Relaxed point defects in KAg3MnC6N6 (P312)

Each is one defect in a periodic cell, named by the atoms that it adds and removes. Nearby atoms may have rearranged, and its site needn't be the most stable one. Unless it was free, the lattice is the bulk crystal's, which may come from another functional.

One interstitial H atom (Ag6C12HK2Mn2N12, net moment 1 μB), relaxed in r2SCAN with the lattice free:
35
Lattice="3.2529 5.7833 -0.0714 -9.9631 -5.6614 0.0997 -6.5666 -11.6825 16.5431" pbc="T T T"
Mn -3.362 -1.845 0.036
N -0.912 2.357 1.308
N 1.671 3.974 1.278
N -4.276 -0.371 1.358
C -1.235 1.899 2.325
C -7.706 -1.78 2.377
C -4.526 0.175 2.353
Ag -6.687 -1.883 4.145
Ag -8.259 -4.685 4.181
Ag -5.015 -4.719 4.185
C -12.074 -9.567 5.997
C -8.912 -7.676 5.982
C -5.473 -5.631 5.955
N -2.459 -3.403 6.884
N -8.325 -7.652 6.983
N -5.703 -6.168 6.958
Mn -6.571 -7.677 8.335
K -13.162 -11.435 8.399
N -4.158 -3.421 9.618
N -1.555 -1.9 9.576
N -7.44 -6.164 9.672
C -4.491 -3.899 10.623
C -10.904 -7.63 10.66
C -7.723 -5.626 10.661
Ag -9.866 -7.779 12.42
Ag -11.495 -10.495 12.488
Ag -8.358 -10.526 12.457
C -8.866 -11.466 14.208
C -15.361 -15.38 14.291
C -12.114 -13.518 14.254
N -9.167 -11.983 15.205
N -5.751 -9.215 15.178
N -11.816 -13.914 15.392
H -9.002 -8.997 15.675
K -13.242 -11.53 16.458
